Relaxed surfaces of Y2InN (Cmcm)

Miller indices refer to the conventional cell with roughly a = 3.5 Å, b = 19.3 Å, c = 4.9 Å. A slab's termination, or an adsorbate's site, needn't be the most stable one. Unless it was free, the lattice is the bulk crystal's, which may come from another functional.

A (021) slab (6 In, 6 N and 12 Y atoms, net moment 4.3 μB), relaxed in r2SCAN:
24
Lattice="3.5347 0 0 -1.7673 10.7667 0 0 0 26.8155" pbc="T T F"
In 0 7.472 7.601
Y 0 2.253 7.725
N 1.767 0.847 8.43
Y 1.767 5.037 8.96
Y 1.767 10.007 9.015
N 0 3.478 9.665
Y 1.767 2 10.515
In 0 7.335 10.564
In 0 9.866 11.924
Y 0 4.423 11.996
N 1.767 2.949 12.736
Y 1.767 7.184 13.339
Y 0 1.423 13.477
N 0 5.658 14.08
Y 1.767 4.184 14.82
In 0 9.508 14.891
In 1.767 1.272 16.252
Y 0 6.607 16.3
N 1.767 5.128 17.15
Y 1.767 9.366 17.801
Y 0 3.57 17.856
N 0 7.759 18.386
Y 1.767 6.354 19.09
In 1.767 1.135 19.214

A (011) slab (10 In, 10 N and 20 Y atoms, net moment 5.8 μB), relaxed in r2SCAN:
40
Lattice="3.5347 0 0 0 19.8474 0 0 0 27.3502" pbc="T T F"
Y 0 4.912 7.72
N 1.767 3.362 8.167
Y 0 1.767 8.626
In 0 10.193 8.664
In 1.767 18.828 9.046
Y 1.767 7.462 9.447
N 0 5.814 9.826
Y 1.767 15.638 10.007
Y 1.767 4.197 10.415
N 0 14.136 10.362
Y 1.767 12.41 10.569
In 1.767 1.011 11.249
In 0 9.409 11.501
Y 0 18.017 11.874
N 1.767 16.353 12.22
Y 0 6.265 12.322
Y 0 14.747 12.682
N 1.767 4.664 12.751
Y 0 3.007 13.163
In 0 11.623 13.341
In 1.767 0.058 14.009
Y 1.767 8.674 14.187
N 0 7.018 14.599
Y 1.767 16.782 14.668
Y 1.767 5.416 15.028
N 0 15.176 15.13
Y 1.767 13.512 15.476
In 1.767 2.273 15.849
In 0 10.67 16.101
Y 0 19.119 16.782
Y 0 7.484 16.935
N 1.767 17.393 16.988
Y 0 15.891 17.343
N 1.767 5.867 17.525
Y 0 4.219 17.903
In 0 12.701 18.305
In 1.767 1.488 18.686
Y 1.767 9.914 18.724
N 0 8.319 19.183
Y 1.767 6.769 19.63
